Relaxed point defects in CaGa2S4 (P21/c)

Each is one defect in a periodic cell, named by the atoms that it adds and removes. Nearby atoms may have rearranged, and its site needn't be the most stable one. Unless it was free, the lattice is the bulk crystal's, which may come from another functional.

Mg in place of one Ga atom (Ca24Ga47MgS96, charge +1), relaxed in r2SCAN:
168
Lattice="-9.5425 0 6.4709 2.6984 0 12.9469 0 27.1354 0" pbc="T T T"
S -0.023 17.09 0.456
S -0.072 24.471 0.534
Ca 0.093 5.282 0.6
Ga -0.353 1.762 1.496
S -2.129 0.418 1.631
S -2.336 6.908 1.625
Ga -0.729 15.311 1.726
Ga -2.96 23.017 2.341
S -1.215 3.592 2.625
Ca -1.252 18.794 2.57
S -1.034 10.961 2.698
Ca -3.593 1.898 3.534
Ga -3.219 14.981 3.582
S -1.147 23.486 3.64
Ga -5.331 20.739 3.732
S -1.262 16.209 3.783
Ca -1.083 8.404 3.889
S -4.55 22.833 4.015
Ga 0.415 4.207 4.071
S -5.022 16.227 4.111
S -3.496 19.539 4.451
S -3.84 26.292 4.546
S -0.121 26.749 4.556
Ga -1.559 11.851 4.764
S -3.483 6.694 4.859
S 0.044 20.254 4.858
Ga -1.777 25.321 4.853
S -3.317 13.198 4.954
S -6.767 12.771 5.086
S 0.494 12.789 5.08
S -7.208 5.956 5.236
S 0.012 6.127 5.243
S -5.594 2.665 5.528
Ga -4.099 17.627 5.599
S -6.134 9.264 5.698
S 1.119 9.356 5.677
Ca -2.381 21.86 5.791
S -1.878 2.783 5.91
S 0.211 2.831 5.93
Ga -5.38 7.167 5.986
S -2.267 10.064 6.033
Ga -7.387 1.403 6.111
Ca -7.048 15.488 6.099
Ca 0.21 15.495 6.104
Mg 0.625 0.45 6.617
Ga -4.24 25.696 6.737
Ca -4.791 11.656 6.862
S -2.309 17.099 6.92
Ga -6.472 19.929 6.969
Ga 0.79 19.928 6.975
S -2.293 24.498 6.969
Ca -2.172 5.36 7.192
S -5.692 17.844 7.27
S 1.141 24.507 7.337
Ga -7.729 9.473 7.36
Ga -0.473 9.544 7.352
S -6.068 24.532 7.35
S -4.627 21.146 7.671
S -4.336 0.51 7.881
S -5.067 14.367 7.875
Ga -2.484 1.763 7.977
S -8.518 13.948 8.007
S -1.271 13.956 8.001
S -4.645 6.783 8.106
S -8.365 20.433 8.092
S -1.104 20.435 8.093
Ga -3.019 15.322 8.189
S -7.842 0.786 8.288
S -8.337 7.53 8.491
S -1.076 7.637 8.522
S -0.655 0.703 8.598
S -6.823 10.882 8.849
S 0.449 10.933 8.847
Ga -5.22 23.046 8.809
S -0.008 4.32 8.997
Ca -3.53 18.793 9.034
S -3.335 3.495 9.229
S -7.295 4.187 9.197
Ga 0.752 6.423 9.236
S -3.311 10.943 9.176
Ga -6.527 6.338 9.276
Ca -8.166 25.144 9.33
Ga -8.604 12.166 9.377
Ga -1.353 12.178 9.376
Ca -0.966 25.152 9.43
Ca -5.66 1.816 9.9
Ga -5.502 14.983 10.052
Ga 1.766 14.973 10.064
S -3.422 23.577 10.143
Ca 1.32 1.926 10.204
Ga -7.605 20.743 10.207
Ga -0.346 20.729 10.21
S -3.545 16.213 10.251
Ca -3.344 8.37 10.379
S -6.8 22.836 10.488
S 0.433 22.833 10.509
Ga -1.608 4.115 10.628
S -7.304 16.225 10.59
S -0.036 16.217 10.593
S -5.777 19.528 10.924
S 1.486 19.532 10.933
S -6.179 26.303 11.1
S 1.08 26.313 11.114
Ga -3.842 11.842 11.236
S -2.495 26.806 11.188
S 1.511 6.749 11.347
S -2.25 20.24 11.321
S -5.746 6.766 11.355
S -5.599 13.194 11.414
S 1.681 13.183 11.43
Ga -4.128 25.334 11.415
S -1.792 12.789 11.551
S -2.237 6.022 11.733
S -0.744 2.684 12.129
S -1.173 9.318 12.142
Ga -6.379 17.62 12.081
Ga 0.883 17.616 12.084
Ca -4.653 21.811 12.262
S -4.545 2.691 12.359
Ga -0.394 7.24 12.459
Ga -7.644 7.283 12.456
S -4.55 10.066 12.509
Ga -2.557 1.43 12.581
Ca -2.073 15.488 12.575
Ca -7.058 11.68 13.342
Ca 0.189 11.665 13.328
Ga -6.509 25.594 13.28
Ga 0.674 25.704 13.299
S -4.588 17.091 13.398
Ga -1.503 19.902 13.44
S -4.594 24.425 13.488
Ca -4.455 5.309 13.604
Ga -2.759 9.527 13.821
S -7.968 17.847 13.754
S -0.716 17.824 13.751
S -1.142 24.485 13.82
S 0.331 21.125 14.133
S -6.92 21.164 14.151
Ga -4.997 1.801 14.427
S -7.348 14.372 14.353
S -0.083 14.365 14.353
S -6.787 0.405 14.484
S -3.554 13.941 14.476
S -6.902 6.88 14.564
S -3.393 20.414 14.563
S -2.987 0.789 14.746
Ga -5.295 15.317 14.671
S -3.366 7.609 14.968
S -2.296 4.297 15.345
S -1.834 10.914 15.318
Ga -7.528 23.041 15.32
Ca -5.813 18.795 15.519
S -5.699 3.523 15.725
Ga -1.535 6.399 15.681
S -5.589 10.927 15.656
Ca -3.16 25.176 15.835
Ga -3.633 12.164 15.855
S -5.724 23.609 16.61
S -5.823 16.21 16.731
Ca -5.597 8.351 16.858
Ga -3.868 4.079 17.016
S -4.71 26.801 17.618
Ga -6.114 11.813 17.722
S -4.532 20.265 17.801
Ga -6.409 25.372 17.9
Ca -6.949 21.852 18.756
S -6.637 2.67 18.876
S -6.819 10.03 18.993

Mg in place of one Ga atom (Ca24Ga47MgS96, atomic moments summing to 0.6 μB), relaxed in r2SCAN:
168
Lattice="-9.5425 0 6.4709 2.6984 0 12.9469 0 27.1354 0" pbc="T T T"
S -0.052 17.107 0.433
Ca 0.126 5.265 0.635
S -0.076 24.42 0.563
Ga -0.3 1.8 1.56
S -2.301 6.87 1.596
Ga -0.748 15.328 1.705
S -1.93 0.258 1.979
Ga -3.001 23.016 2.383
Ca -1.28 18.803 2.563
S -1.026 10.932 2.679
S -1.063 3.546 2.789
Ga -3.226 14.974 3.571
Ca -3.623 1.977 3.701
Ga -5.364 20.743 3.738
S -1.194 23.515 3.686
S -1.275 16.214 3.77
Ca -1.015 8.332 3.884
S -4.603 22.841 4.037
Ga 0.775 4.106 4.084
S -5.027 16.218 4.112
S -0.303 26.806 4.429
S -3.521 19.545 4.452
S -3.947 26.329 4.64
Ga -1.551 11.817 4.743
S -3.445 6.736 4.824
S -3.301 13.186 4.937
S 0.01 20.252 4.858
Ga -1.929 25.309 4.894
S -6.771 12.776 5.055
S 0.494 12.779 5.058
S -7.173 6.01 5.226
S 0.09 6.003 5.217
S -5.687 2.674 5.597
S -6.134 9.311 5.65
Ga -4.118 17.632 5.598
S 1.145 9.299 5.666
Ca -2.428 21.871 5.82
Ga -5.339 7.226 5.943
S -2.216 2.757 5.959
S -2.248 10.043 6.014
Ga -7.462 1.407 6.105
Mg -0.133 1.499 6.12
Ca -7.062 15.48 6.083
Ca 0.201 15.481 6.087
Ca -4.781 11.649 6.832
Ga -4.331 25.741 6.837
S -2.324 17.101 6.913
Ga -6.499 19.923 6.976
Ga 0.764 19.929 6.974
S -2.366 24.501 6.996
Ca -2.182 5.258 7.138
Ga -7.729 9.519 7.318
Ga -0.454 9.5 7.329
S -5.715 17.835 7.266
S -6.124 24.47 7.343
S 1.092 24.527 7.351
S -4.661 21.135 7.694
S -5.072 14.361 7.865
Ga -2.631 1.764 7.974
S -8.536 13.967 7.996
S -1.276 13.958 7.995
S -4.579 6.909 8.059
S -8.393 20.431 8.094
S -1.133 20.43 8.093
S -4.391 0.384 8.197
Ga -3.028 15.322 8.179
S -7.823 0.804 8.298
S -0.646 0.75 8.366
S -8.326 7.614 8.459
S -1.05 7.593 8.479
S -7.247 4.326 8.806
S -6.815 10.929 8.806
S 0.448 10.923 8.814
Ga -5.246 23.048 8.835
S 0.003 4.279 8.922
Ca -3.554 18.798 9.041
Ga -6.481 6.404 9.164
Ga 0.781 6.373 9.191
S -3.306 10.921 9.151
S -3.362 3.52 9.298
Ga -8.617 12.166 9.349
Ca -8.121 25.187 9.303
Ga -1.357 12.16 9.351
Ca -0.943 25.276 9.362
Ga -5.508 14.973 10.043
Ga 1.752 14.977 10.042
Ca 1.309 1.91 10.06
Ca -5.861 1.998 10.066
S -3.555 16.21 10.243
Ga -7.636 20.751 10.211
Ga -0.384 20.772 10.208
S -3.467 23.617 10.151
Ca -3.3 8.319 10.361
S -6.847 22.843 10.501
S 0.394 22.865 10.502
Ga -1.576 4.064 10.602
S -7.309 16.218 10.585
S -0.052 16.218 10.579
S -5.799 19.545 10.927
S 1.446 19.548 10.917
S -6.23 26.37 11.141
Ga -3.837 11.811 11.209
S 1.065 26.367 11.237
S -5.729 6.707 11.289
S 1.538 6.716 11.305
S -2.282 20.27 11.324
S -2.41 26.712 11.305
S -5.58 13.186 11.411
S 1.678 13.195 11.413
Ga -4.187 25.381 11.431
S -1.791 12.77 11.532
S -2.188 5.978 11.728
S -7.765 2.759 11.982
S -0.659 2.638 12.097
S -1.147 9.292 12.135
Ga -6.4 17.633 12.069
Ga 0.85 17.635 12.065
Ca -4.696 21.878 12.273
S -4.4 2.617 12.434
Ga -7.625 7.199 12.417
Ga -0.36 7.204 12.431
S -4.536 10.037 12.479
Ga -2.468 1.401 12.618
Ca -2.082 15.473 12.557
Ca -7.065 11.65 13.303
Ca 0.197 11.648 13.306
Ga -6.613 25.732 13.323
S -4.606 17.102 13.383
Ga -1.531 19.917 13.438
Ga 0.689 25.654 13.382
S -4.688 24.46 13.489
Ca -4.462 5.233 13.591
S -7.994 17.841 13.74
S -0.746 17.832 13.734
Ga -2.747 9.496 13.799
S -1.162 24.499 13.874
S 0.299 21.137 14.149
S -6.956 21.163 14.161
S -7.352 14.363 14.336
S -0.091 14.361 14.34
Ga -4.913 1.75 14.502
S -6.866 6.861 14.535
S -3.555 13.964 14.472
S -3.42 20.423 14.566
S -6.643 0.354 14.724
Ga -5.309 15.326 14.652
S -2.847 0.799 14.819
S -3.344 7.582 14.935
S -1.839 10.916 15.283
Ga -7.567 23.073 15.297
S -2.274 4.288 15.382
Ca -5.842 18.806 15.506
S -5.591 10.932 15.619
S -5.659 3.526 15.743
Ga -1.504 6.384 15.663
Ga -3.637 12.162 15.823
Ca -3.232 25.223 15.811
S -5.772 23.613 16.617
S -5.838 16.216 16.714
Ca -5.588 8.333 16.819
Ga -3.869 4.095 17.047
Ga -6.122 11.822 17.678
S -4.663 26.715 17.747
S -4.562 20.253 17.806
Ga -6.431 25.375 17.926
Ca -6.982 21.858 18.731
S -6.739 2.609 18.876
S -6.825 10.05 18.947

Mg in place of one Ga atom (Ca24Ga47MgS96, charge -1), relaxed in r2SCAN:
168
Lattice="-9.5425 0 6.4709 2.6984 0 12.9469 0 27.1354 0" pbc="T T T"
S -0.029 17.098 0.458
Ca 0.099 5.232 0.625
S -0.111 24.475 0.587
Ga -0.407 1.755 1.508
S -2.327 6.875 1.578
S -2.17 0.401 1.696
Ga -0.741 15.32 1.716
Ga -2.953 23.04 2.412
Ca -1.255 18.814 2.596
S -1.033 10.93 2.674
S -1.094 3.544 2.759
Ga -3.219 14.973 3.584
Ca -3.581 1.921 3.687
S -1.164 23.518 3.721
S -1.264 16.204 3.782
Ga -5.34 20.76 3.763
Ca -1.035 8.313 3.864
Ga 0.729 4.071 4.06
S -5.012 16.227 4.132
S -4.571 22.844 4.065
S -3.497 19.549 4.48
S -3.863 26.312 4.642
Ga -1.561 11.81 4.738
S -3.465 6.734 4.806
S -0.043 26.675 4.76
S -3.313 13.176 4.936
S 0.042 20.245 4.891
Ga -1.789 25.368 4.967
S -6.782 12.775 5.053
S 0.484 12.776 5.055
S -7.19 5.991 5.198
S 0.06 6.002 5.184
S -5.685 2.663 5.578
S -6.154 9.302 5.629
Ga -4.098 17.644 5.619
S 1.127 9.29 5.653
Ca -2.398 21.904 5.838
S -2.15 2.714 5.941
Ga -5.366 7.207 5.919
S -2.263 10.039 6.006
Ga -7.47 1.406 6.12
Ca -7.045 15.49 6.101
Ca 0.218 15.488 6.101
Mg -0.034 1.43 6.237
Ca -4.796 11.633 6.826
Ga -4.312 25.736 6.827
S -2.304 17.096 6.931
Ga -6.467 19.939 7.007
Ga 0.794 19.934 7.009
S -2.375 24.476 7.036
Ca -2.188 5.215 7.103
Ga -7.738 9.494 7.306
Ga -0.469 9.474 7.317
S -5.689 17.841 7.29
S -6.12 24.488 7.377
S 1.115 24.47 7.393
S -4.641 21.15 7.732
S -5.064 14.357 7.877
Ga -2.66 1.777 7.95
S -4.606 6.912 8.037
S -8.531 13.958 7.996
S -1.268 13.953 7.997
S -8.368 20.421 8.125
S -1.108 20.419 8.124
S -4.421 0.401 8.168
Ga -3.018 15.319 8.19
S -7.903 0.797 8.295
S -8.349 7.601 8.443
S -0.707 0.788 8.481
S -1.074 7.575 8.461
S -7.276 4.309 8.781
S -6.826 10.914 8.797
S 0.435 10.906 8.802
S -0.008 4.27 8.902
Ga -5.226 23.084 8.873
Ga -6.503 6.375 9.141
S -3.312 10.922 9.145
Ca -3.531 18.819 9.067
Ga 0.765 6.355 9.176
S -3.407 3.553 9.251
Ga -8.621 12.157 9.347
Ga -1.359 12.153 9.35
Ca -8.175 25.222 9.368
Ca -0.941 25.268 9.355
Ca 1.298 1.892 10.101
Ca -5.906 1.972 10.061
Ga -5.499 14.975 10.057
Ga 1.76 14.974 10.056
Ga -7.612 20.768 10.24
Ga -0.354 20.771 10.238
S -3.44 23.591 10.205
Ca -3.323 8.299 10.338
S -3.543 16.207 10.253
S -6.829 22.852 10.538
S 0.422 22.854 10.541
Ga -1.617 4.05 10.563
S -7.293 16.228 10.601
S -0.035 16.226 10.599
S 1.48 19.546 10.955
S -5.774 19.55 10.957
S -6.156 26.339 11.124
S 1.085 26.313 11.142
Ga -3.845 11.806 11.205
S -5.75 6.703 11.265
S 1.521 6.72 11.289
S -5.59 13.179 11.41
S 1.665 13.181 11.41
S -2.25 20.254 11.356
S -2.345 26.672 11.382
S -1.8 12.771 11.529
Ga -4.135 25.37 11.492
S -2.212 5.985 11.697
S -7.759 2.814 11.988
S -0.688 2.681 12.084
S -1.166 9.288 12.119
Ga -6.379 17.643 12.092
Ga 0.876 17.639 12.09
Ca -4.678 21.903 12.316
S -4.396 2.608 12.392
Ga -7.653 7.176 12.389
Ga -0.383 7.19 12.409
S -4.551 10.034 12.472
Ga -2.455 1.396 12.648
Ca -2.067 15.482 12.571
Ca -7.077 11.631 13.297
Ca 0.183 11.63 13.301
Ga -6.647 25.729 13.289
Ga 0.632 25.721 13.32
S -4.587 17.092 13.404
Ga -1.499 19.921 13.472
S -4.699 24.475 13.545
Ca -4.481 5.202 13.564
Ga -2.76 9.472 13.787
S -7.97 17.836 13.763
S -0.719 17.826 13.759
S -1.154 24.452 13.87
S -6.921 21.142 14.207
S 0.33 21.123 14.194
S -7.345 14.355 14.348
Ga -4.975 1.748 14.448
S -0.086 14.354 14.351
S -6.892 6.861 14.511
S -3.548 13.953 14.474
S -6.76 0.417 14.611
S -3.396 20.41 14.595
Ga -5.3 15.317 14.664
S -2.926 0.814 14.835
S -3.368 7.568 14.919
S -1.851 10.897 15.274
S -2.286 4.269 15.363
Ga -7.514 23.071 15.353
Ca -5.816 18.812 15.541
Ga -1.523 6.36 15.646
S -5.596 10.926 15.616
S -5.685 3.534 15.706
Ga -3.64 12.151 15.823
Ca -3.176 25.234 15.829
S -5.826 16.203 16.728
S -5.724 23.574 16.683
Ca -5.607 8.305 16.798
Ga -3.89 4.056 17.02
Ga -6.13 11.811 17.676
S -4.677 26.732 17.719
S -4.531 20.245 17.836
Ga -6.418 25.365 17.946
Ca -6.966 21.894 18.788
S -6.728 2.632 18.852
S -6.837 10.043 18.942

Be in place of one Ga atom (BeCa24Ga47S96, charge -1), relaxed in r2SCAN:
168
Lattice="-9.5425 0 6.4709 2.6984 0 12.9469 0 27.1354 0" pbc="T T T"
S -0.027 17.083 0.446
S -0.109 24.482 0.56
Ca 0.111 5.242 0.65
Ga -0.415 1.745 1.507
S -2.317 6.865 1.598
S -2.174 0.394 1.684
Ga -0.736 15.325 1.718
Ga -2.961 23.036 2.396
Ca -1.168 18.851 2.566
S -1.018 10.927 2.686
S -1.118 3.531 2.771
Ca -3.641 1.901 3.612
Ga -3.214 15.013 3.593
S -1.169 23.593 3.709
S -1.245 16.213 3.781
Ga -5.364 20.736 3.818
Ca -1.029 8.336 3.887
S -4.564 22.847 4.049
Ga 0.669 4.067 4.093
S -5.013 16.24 4.13
S -3.466 19.549 4.426
S -3.92 26.342 4.644
Ga -1.554 11.832 4.742
S -0.135 26.753 4.749
S -3.458 6.705 4.834
S -3.312 13.183 4.921
S 0.054 20.283 4.86
S -7.19 20.194 4.975
Ga -1.876 25.367 4.957
S -6.771 12.8 5.064
S 0.491 12.787 5.065
S -7.187 5.989 5.23
S 0.075 5.988 5.231
S -5.679 2.664 5.579
Ga -4.151 17.705 5.626
S -6.128 9.295 5.664
S 1.132 9.295 5.665
S -2.158 2.648 5.924
Ca -2.475 21.848 5.873
Ga -5.354 7.203 5.954
S -2.26 10.042 6.003
Ga -7.472 1.403 6.122
Ga -0.209 1.395 6.122
Ca 0.211 15.532 6.125
Ca -7.01 15.594 6.149
Ca -4.786 11.679 6.844
Ga -4.351 25.724 6.829
S -2.329 17.112 6.917
Be -6.484 19.913 6.959
Ga 0.799 19.952 6.975
S -2.397 24.5 7.027
Ca -2.168 5.24 7.123
S -5.743 17.972 7.224
Ga -7.73 9.504 7.328
Ga -0.473 9.507 7.325
S -6.147 24.494 7.367
S 1.124 24.471 7.39
S -4.75 21.103 7.621
S -5.067 14.369 7.886
Ga -2.691 1.751 7.985
S -8.538 13.943 7.975
S -1.285 13.958 7.991
S -8.247 20.303 8.041
S -4.598 6.864 8.07
S -1.096 20.439 8.11
S -4.457 0.41 8.161
Ga -3.026 15.351 8.185
S -7.914 0.786 8.299
S -0.65 0.784 8.302
S -8.327 7.583 8.467
S -1.065 7.585 8.467
S -6.815 10.907 8.819
S 0.442 10.912 8.814
Ga -5.242 22.98 8.788
S -7.273 4.277 8.899
S -0.008 4.276 8.903
Ca -3.648 18.853 8.997
S -3.397 3.537 9.246
Ga -6.496 6.368 9.19
Ga 0.766 6.369 9.192
S -3.302 10.924 9.155
Ga -8.606 12.174 9.357
Ga -1.351 12.174 9.356
Ca -8.169 25.167 9.353
Ca -0.919 25.168 9.362
Ca -5.927 1.902 10.083
Ca 1.338 1.895 10.088
Ga -5.49 14.995 10.065
Ga 1.772 14.985 10.07
Ga -7.6 20.72 10.139
S -3.46 23.59 10.141
Ga -0.351 20.76 10.232
S -3.542 16.225 10.256
Ca -3.31 8.333 10.359
S -6.824 22.819 10.479
S 0.456 22.841 10.545
Ga -1.609 4.069 10.566
S -7.285 16.23 10.632
S -0.031 16.222 10.608
S 1.487 19.549 10.953
S -5.763 19.551 10.966
S -6.209 26.335 11.115
S 1.067 26.325 11.123
Ga -3.838 11.82 11.214
S -2.421 26.749 11.217
S -5.74 6.704 11.306
S 1.522 6.707 11.307
S -5.597 13.17 11.393
S 1.657 13.16 11.392
S -2.242 20.265 11.356
Ga -4.163 25.36 11.404
S -1.795 12.782 11.536
S -2.206 5.987 11.706
S -7.96 2.659 12.052
S -0.7 2.655 12.051
S -1.151 9.295 12.138
Ga 0.878 17.647 12.092
Ga -6.365 17.659 12.112
Ca -4.675 21.872 12.287
S -4.442 2.646 12.393
Ga -7.636 7.203 12.427
Ga -0.374 7.204 12.429
S -4.54 10.035 12.481
Ga -2.493 1.393 12.591
Ca -2.066 15.525 12.588
Ca -7.062 11.676 13.324
Ca 0.194 11.673 13.326
Ga -6.629 25.715 13.298
Ga 0.633 25.703 13.304
S -4.573 17.103 13.427
Ga -1.489 19.953 13.48
S -4.672 24.494 13.483
Ca -4.451 5.24 13.595
Ga -2.753 9.505 13.802
S -7.958 17.863 13.775
S -0.701 17.858 13.766
S -1.166 24.472 13.856
S -6.903 21.15 14.193
S 0.362 21.158 14.176
S -3.56 13.935 14.45
S -7.338 14.377 14.355
S -0.089 14.368 14.359
Ga -4.975 1.75 14.453
S -6.879 6.865 14.542
S -6.735 0.399 14.629
S -3.379 20.461 14.602
Ga -5.285 15.333 14.688
S -2.932 0.787 14.771
S -3.347 7.583 14.941
S -1.837 10.906 15.294
Ga -7.506 23.043 15.346
S -2.291 4.278 15.373
S -5.58 10.923 15.637
Ca -5.761 18.858 15.611
S -5.68 3.533 15.717
Ga -1.516 6.369 15.665
Ga -3.628 12.172 15.84
Ca -3.2 25.183 15.827
S -5.816 16.201 16.75
S -5.706 23.602 16.652
Ca -5.591 8.335 16.834
Ga -3.892 4.071 17.037
Ga -6.109 11.829 17.697
S -4.702 26.769 17.687
Ga -6.424 25.366 17.921
Ca -6.829 21.81 18.82
S -6.726 2.652 18.869
S -6.818 10.04 18.955

Be in place of one Ga atom (BeCa24Ga47S96, charge +1), loosely relaxed in r2SCAN:
168
Lattice="-9.5425 0 6.4709 2.6984 0 12.9469 0 27.1354 0" pbc="T T T"
S -0.011 17.043 0.442
Ca 0.104 5.236 0.649
S -0.124 24.514 0.639
Ga -0.41 1.758 1.532
S -2.326 6.865 1.591
S -2.17 0.401 1.727
Ga -0.733 15.29 1.74
Ca -1.092 18.804 2.531
Ga -2.957 23.079 2.456
S -1.043 10.915 2.669
S -1.121 3.537 2.788
Ga -3.221 14.917 3.54
Ca -3.649 1.93 3.621
Ga -5.132 20.678 3.739
S -1.298 16.212 3.792
S -1.164 23.579 3.76
Ca -1.043 8.303 3.88
S -5.024 16.176 4.045
Ga 0.672 4.073 4.102
S -4.573 22.808 4.121
S -3.285 19.54 4.363
Ga -1.57 11.791 4.734
S -3.906 26.324 4.668
S -3.461 6.699 4.83
S -0.099 26.729 4.809
S -3.302 13.179 4.949
S 0.071 20.283 4.86
S -6.765 12.733 5.024
Ga -1.857 25.381 5.004
S 0.479 12.748 5.06
S -6.88 19.822 5.089
S -7.188 5.979 5.238
S 0.071 5.985 5.241
Ga -4.049 17.666 5.372
S -5.682 2.647 5.583
S -6.14 9.285 5.65
S 1.114 9.287 5.66
S -2.165 2.632 5.936
Ca -2.365 21.907 5.89
Ga -5.355 7.194 5.952
S -2.278 10.029 6.008
Ca -7.169 15.361 5.979
Ca 0.244 15.444 6.046
Ga -7.475 1.4 6.133
Ga -0.205 1.411 6.14
S -6.144 18.343 6.363
Ca -4.81 11.649 6.826
Ga -4.352 25.727 6.849
S -2.556 17.261 6.994
Ga 0.81 19.954 6.977
Ca -2.174 5.246 7.126
S -2.393 24.491 7.064
Be -6.42 20.288 7.206
Ga -7.735 9.474 7.314
Ga -0.48 9.505 7.326
S -6.128 24.45 7.394
S 1.142 24.454 7.438
S -5.143 14.475 7.826
S -4.65 21.107 7.757
Ga -2.691 1.758 8.003
S -1.308 14.057 7.979
S -4.6 6.871 8.069
S -8.501 13.961 8.06
S -8.232 20.5 8.05
S -4.426 0.372 8.22
Ga -3.088 15.375 8.185
S -1.064 20.44 8.153
S -7.905 0.794 8.318
S -0.643 0.798 8.323
S -8.337 7.576 8.467
S -1.065 7.598 8.476
S -6.823 10.896 8.801
S 0.417 10.972 8.78
S -7.277 4.279 8.903
S -0.021 4.279 8.902
Ga -5.201 23.051 8.886
S -3.324 10.976 9.132
Ga -6.496 6.37 9.192
Ga 0.765 6.367 9.192
Ca -3.433 18.938 9.214
S -3.407 3.536 9.257
Ga -1.382 12.217 9.303
Ga -8.625 12.121 9.355
Ca -8.134 25.232 9.381
Ca -0.916 25.237 9.366
Ga -5.54 14.996 10.035
Ga 1.735 14.973 10.024
Ca -5.923 1.935 10.087
Ca 1.33 1.921 10.097
Ga -7.586 20.804 10.2
S -3.424 23.598 10.215
Ca -3.318 8.335 10.335
S -3.586 16.25 10.254
Ga -0.289 20.774 10.264
S -7.322 16.275 10.549
Ga -1.614 4.076 10.573
S -0.035 16.26 10.577
S -6.802 22.874 10.561
S 0.425 22.872 10.57
S -5.757 19.564 10.945
S 1.557 19.573 10.995
S 1.096 26.306 11.15
Ga -3.832 11.849 11.204
S -6.169 26.347 11.162
S -5.74 6.718 11.305
S 1.522 6.698 11.307
S -2.364 26.72 11.314
S -5.588 13.218 11.403
S -2.196 20.31 11.41
S -1.779 12.805 11.502
S 1.723 13.236 11.453
Ga -4.132 25.378 11.484
S -2.218 5.994 11.701
S -7.954 2.66 12.062
S -0.698 2.668 12.065
S -1.16 9.285 12.112
Ga 0.903 17.635 12.081
Ga -6.397 17.656 12.057
Ca -4.677 21.918 12.329
S -4.443 2.63 12.409
Ga -7.639 7.197 12.427
Ga -0.378 7.191 12.42
S -4.537 10.066 12.46
Ca 2.441 21.947 12.469
Ga -2.484 1.413 12.628
Ca -2.065 15.487 12.551
Ca -7.071 11.615 13.272
Ca 0.193 11.614 13.271
Ga -6.631 25.729 13.332
Ga 0.614 25.74 13.332
S -4.614 17.084 13.372
Ga -1.474 19.909 13.517
S -4.681 24.481 13.549
Ca -4.461 5.241 13.59
S -8.007 17.838 13.721
Ga -2.752 9.481 13.778
S -0.67 17.832 13.769
S -1.168 24.462 13.897
S -6.904 21.143 14.205
S -7.36 14.334 14.328
S -0.067 14.332 14.321
S 0.334 21.144 14.259
Ga -4.978 1.761 14.476
S -6.883 6.864 14.541
S -3.544 13.954 14.46
Ga -5.313 15.291 14.624
S -6.716 0.382 14.689
S -3.388 20.366 14.666
S -2.934 0.798 14.807
S -3.355 7.582 14.934
S -1.841 10.905 15.261
S -2.303 4.275 15.374
Ca -5.87 18.763 15.439
Ga -7.486 23.047 15.4
S -5.612 10.913 15.602
S -5.694 3.539 15.731
Ga -1.52 6.365 15.661
Ga -3.65 12.129 15.78
Ca -3.199 25.227 15.845
S -5.852 16.227 16.669
Ca -5.595 8.298 16.819
S -5.702 23.481 16.773
Ga -3.897 4.065 17.043
Ga -6.129 11.798 17.662
S -4.665 26.703 17.761
Ga -6.406 25.338 17.981
S -6.729 2.626 18.879
S -6.83 10.036 18.94
